Relaxed structures: Cmme Pb2OClF(001) on P63mc BeO(10-10)

2 cells of Pb2OClF(001) on 6 of BeO(10-10), with [1-10] along [2-42-3]; the film is strained by +3.5% and −4.6% in the plane and +0.7% along its normal. The learned potential PET-MAD placed the film on the substrate, for up to three pairs of terminations. DFT then relaxed up to 6 Å on each side of the interface, with the rest of the substrate held and the rest of the film rigid, and the same atoms of each slab alone.

The interface (84 Be, 16 Cl, 16 F, 100 O and 32 Pb atoms), relaxed in r2SCAN+rVV10:
248
Lattice="5.3774 4.3662 0 -5.3774 8.7324 0 0 0 51.84" pbc="T T F"
O -0.001 2.743 6.521
O 2.688 2.743 6.521
O -2.69 7.109 6.521
O -0.001 7.109 6.521
O 2.688 7.109 6.521
O -0.001 11.475 6.521
Be -0.002 4.226 6.743
Be 2.687 4.226 6.743
Be -2.69 8.592 6.743
Be -0.002 8.592 6.743
Be 2.687 8.592 6.743
Be -0.002 12.959 6.743
Be -1.345 2.197 7.155
Be 1.344 2.197 7.155
O -1.346 4.905 7.22
O 1.342 4.905 7.22
O 4.031 4.905 7.22
Be -4.034 6.563 7.155
Be -1.345 6.563 7.155
Be 1.344 6.563 7.155
O -4.035 9.271 7.22
O -1.346 9.271 7.22
O 1.342 9.271 7.22
Be -1.345 10.929 7.155
O -1.345 2.722 8.813
O 1.343 2.722 8.813
Be -1.344 4.351 8.844
Be 1.344 4.351 8.844
Be 4.033 4.351 8.844
O -4.034 7.088 8.813
O -1.345 7.088 8.813
O 1.343 7.088 8.813
Be -4.033 8.717 8.844
Be -1.344 8.717 8.844
Be 1.344 8.717 8.844
O -1.345 11.454 8.813
O 0 0.537 9.572
Be -0.001 2.193 9.565
Be 2.688 2.193 9.565
O -2.689 4.903 9.572
O 0 4.903 9.572
O 2.689 4.903 9.572
Be -2.689 6.559 9.565
Be 0 6.559 9.565
Be 2.688 6.559 9.565
O -2.689 9.269 9.572
O 0 9.27 9.572
Be 0 10.925 9.565
Be 0 0 11.126
O 0 2.716 11.126
O 2.689 2.716 11.126
Be -2.689 4.366 11.126
Be 0 4.366 11.126
Be 2.689 4.366 11.126
O -2.689 7.082 11.126
O 0 7.082 11.126
O 2.689 7.082 11.126
Be -2.689 8.732 11.126
Be 0 8.732 11.126
O 0 11.448 11.126
Be -1.344 2.183 11.902
Be 1.344 2.183 11.902
O -1.344 4.899 11.902
O 1.344 4.899 11.902
O 4.033 4.899 11.902
Be -4.033 6.549 11.902
Be -1.344 6.549 11.902
Be 1.344 6.549 11.902
O -4.033 9.265 11.902
O -1.344 9.265 11.902
O 1.344 9.265 11.902
Be -1.344 10.915 11.902
O -1.344 2.716 13.454
O 1.344 2.716 13.454
Be -1.344 4.366 13.454
Be 1.344 4.366 13.454
Be 4.033 4.366 13.454
O -4.033 7.082 13.454
O -1.344 7.082 13.454
O 1.344 7.082 13.454
Be -4.033 8.732 13.454
Be -1.344 8.732 13.454
Be 1.344 8.732 13.454
O -1.344 11.448 13.454
O 0 0.533 14.231
Be 0 2.183 14.231
Be 2.689 2.183 14.231
O -2.689 4.899 14.231
O 0 4.899 14.231
O 2.689 4.899 14.231
Be -2.689 6.549 14.231
Be 0 6.549 14.231
Be 2.689 6.549 14.231
O -2.689 9.265 14.231
O 0 9.265 14.231
Be 0 10.915 14.231
Be 0 0 15.783
O 0 2.716 15.783
O 2.689 2.716 15.783
Be -2.689 4.366 15.783
Be 0 4.366 15.783
Be 2.689 4.366 15.783
O -2.689 7.082 15.783
O 0 7.082 15.783
O 2.689 7.082 15.783
Be -2.689 8.732 15.783
Be 0 8.732 15.783
O 0 11.448 15.783
Be -1.344 2.183 16.559
Be 1.344 2.183 16.559
O -1.344 4.899 16.559
O 1.344 4.899 16.559
O 4.033 4.899 16.559
Be -4.033 6.549 16.559
Be -1.344 6.549 16.559
Be 1.344 6.549 16.559
O -4.033 9.265 16.559
O -1.344 9.265 16.559
O 1.344 9.265 16.559
Be -1.344 10.915 16.559
O -1.348 2.71 18.128
O 1.344 2.719 18.121
Be -1.348 4.37 18.117
Be 1.347 4.38 18.126
Be 4.033 4.376 18.128
O -4.038 7.089 18.109
O -1.344 7.081 18.101
O 1.351 7.084 18.111
Be -4.036 8.74 18.12
Be -1.339 8.737 18.114
Be 1.346 8.743 18.125
O -1.341 11.453 18.125
Be 0 2.167 18.848
Be -2.703 6.533 18.842
Be 0.015 6.542 18.843
Be -2.688 10.908 18.843
O -0.003 0.536 18.897
O -2.679 4.894 18.877
O -0.002 4.896 18.877
O 2.694 4.901 18.9
Be 2.668 6.54 18.883
O -2.688 9.278 18.873
O -0.006 9.275 18.873
Be 0.021 10.904 18.875
O -2.675 7.092 20.401
O -0.007 7.081 20.406
O -0.007 2.712 20.48
O 2.695 2.713 20.48
Be 0.012 4.379 20.497
Be 2.675 4.376 20.543
O 2.68 7.072 20.51
Be -5.367 8.732 20.548
Be -2.693 8.737 20.477
Be 0.029 8.741 20.512
Be 2.664 8.74 20.538
O 0.004 11.453 20.495
Be -1.346 6.425 20.833
Be 4.025 6.403 20.929
Be -1.333 10.767 20.915
Be 1.347 2.065 21.006
O 1.345 9.29 21.14
O 1.333 4.88 21.179
O 4.034 4.921 21.248
O -1.335 4.952 21.202
Be -3.979 6.466 21.2
Be 1.283 6.452 21.199
O -4.018 9.299 21.18
O -1.349 9.278 21.193
F 0.971 6.793 22.723
F -3.741 7.059 22.672
Pb -0.347 5.154 23.826
Pb -2.309 8.576 23.816
Cl 1.383 2.519 23.956
Pb -0.458 11.697 24.048
Pb 3.153 6.48 24.072
Cl 1.373 9.088 24.311
O -1.329 6.873 25.124
O -4.072 7.996 25.239
O 4.051 4.719 25.284
O 1.412 5.779 25.255
Cl -1.331 10.199 26.429
Cl -1.336 3.564 26.469
Pb -3.097 6.249 26.498
Pb 0.43 7.524 26.493
Pb 0.512 0.965 26.561
Pb 2.225 4.087 26.573
F 4.051 4.713 28.153
F 1.363 5.803 28.164
F -1.326 6.896 28.153
F -4.015 7.986 28.164
Cl 1.363 2.529 29.761
Pb -0.463 5.172 29.764
Pb 3.192 6.436 29.762
Pb -2.186 8.619 29.762
Cl 1.363 9.079 29.761
Pb -0.463 11.722 29.764
O 1.362 5.803 31.025
O -4.015 7.986 31.025
O 4.054 4.714 31.067
O -1.324 6.897 31.067
Pb 0.505 0.977 32.328
Cl -1.321 3.615 32.334
Pb 2.228 4.08 32.327
Pb -3.15 6.263 32.327
Pb 0.505 7.526 32.328
Cl -1.321 10.164 32.334
F 4.051 4.713 33.929
F 1.363 5.803 33.94
F -1.326 6.896 33.929
F -4.015 7.986 33.94
Cl 1.363 2.529 35.537
Pb -0.463 5.172 35.54
Pb 3.192 6.436 35.539
Pb -2.186 8.619 35.539
Cl 1.363 9.079 35.537
Pb -0.463 11.722 35.54
O 4.054 4.714 36.843
O 1.362 5.803 36.801
O -1.324 6.897 36.843
O -4.015 7.986 36.801
Pb 0.505 0.977 38.105
Cl -1.321 3.615 38.11
Pb 2.228 4.08 38.103
Pb -3.15 6.263 38.103
Pb 0.505 7.526 38.105
Cl -1.321 10.164 38.11
F 4.051 4.713 39.705
F 1.363 5.803 39.716
F -1.326 6.896 39.705
F -4.015 7.986 39.716
Pb -0.501 5.185 41.34
Pb 3.228 6.423 41.338
Pb -2.15 8.606 41.338
Pb -0.501 11.734 41.34
Cl 1.372 2.535 41.352
Cl 1.372 9.085 41.352
O 1.362 5.803 42.544
O -4.015 7.986 42.544
O 4.051 4.713 42.741
O -1.326 6.896 42.741
Cl -1.317 3.622 43.793
Cl -1.317 10.171 43.793
Pb 0.603 0.922 43.91
Pb 2.125 4.14 43.912
Pb -3.252 6.323 43.912
Pb 0.603 7.471 43.91
F 1.358 5.809 45.31
F -4.02 7.992 45.31

The strained slab of Cmme Pb2OClF(001) alone (16 Cl, 16 F, 16 O and 32 Pb atoms), relaxed in r2SCAN+rVV10:
80
Lattice="5.3774 4.3662 0 -5.3774 8.7324 0 0 0 35.84" pbc="T T F"
F 1.37 5.791 6.564
F -4.006 7.975 6.564
Pb -0.332 5.14 7.953
Pb 3.067 6.449 7.953
Pb -2.309 8.633 7.953
Pb -0.33 11.689 7.954
Cl 1.369 2.519 8.073
Cl 1.37 9.068 8.073
O 4.057 4.704 9.209
O -1.32 6.887 9.209
O 1.367 5.795 9.29
O -4.008 7.979 9.291
Pb 0.458 0.985 10.544
Cl -1.318 3.611 10.49
Pb 2.278 4.054 10.543
Pb -3.099 6.237 10.543
Pb 0.458 7.535 10.544
Cl -1.318 10.163 10.491
F 4.055 4.704 12.153
F 1.367 5.793 12.165
F -1.322 6.887 12.153
F -4.01 7.977 12.165
Cl 1.367 2.52 13.761
Pb -0.459 5.163 13.764
Pb 3.196 6.427 13.763
Pb -2.181 8.61 13.763
Cl 1.367 9.069 13.761
Pb -0.459 11.713 13.764
O 1.366 5.793 15.025
O -4.011 7.976 15.025
O 4.058 4.705 15.067
O -1.32 6.888 15.067
Pb 0.509 0.968 16.329
Cl -1.317 3.606 16.334
Pb 2.232 4.071 16.327
Pb -3.146 6.254 16.327
Pb 0.509 7.517 16.329
Cl -1.317 10.155 16.334
F 4.055 4.704 17.929
F 1.367 5.793 17.941
F -1.322 6.887 17.929
F -4.01 7.977 17.941
Cl 1.367 2.52 19.537
Pb -0.459 5.163 19.54
Pb 3.196 6.427 19.539
Pb -2.181 8.61 19.539
Cl 1.367 9.069 19.537
Pb -0.459 11.713 19.54
O 4.058 4.705 20.843
O 1.366 5.793 20.801
O -1.32 6.888 20.843
O -4.011 7.976 20.801
Pb 0.509 0.968 22.105
Cl -1.317 3.606 22.11
Pb 2.232 4.071 22.104
Pb -3.146 6.254 22.104
Pb 0.509 7.517 22.105
Cl -1.317 10.155 22.11
F 4.055 4.704 23.705
F 1.367 5.793 23.717
F -1.322 6.887 23.705
F -4.01 7.977 23.717
Pb -0.497 5.175 25.341
Pb 3.232 6.414 25.338
Pb -2.145 8.597 25.338
Pb -0.497 11.725 25.341
Cl 1.376 2.526 25.352
Cl 1.376 9.075 25.352
O 1.366 5.794 26.544
O -4.011 7.977 26.544
O 4.056 4.703 26.741
O -1.322 6.886 26.741
Cl -1.312 3.612 27.793
Cl -1.312 10.162 27.793
Pb 0.607 0.913 27.91
Pb 2.13 4.131 27.913
Pb -3.248 6.314 27.913
Pb 0.607 7.462 27.91
F 1.362 5.799 29.311
F -4.016 7.983 29.311
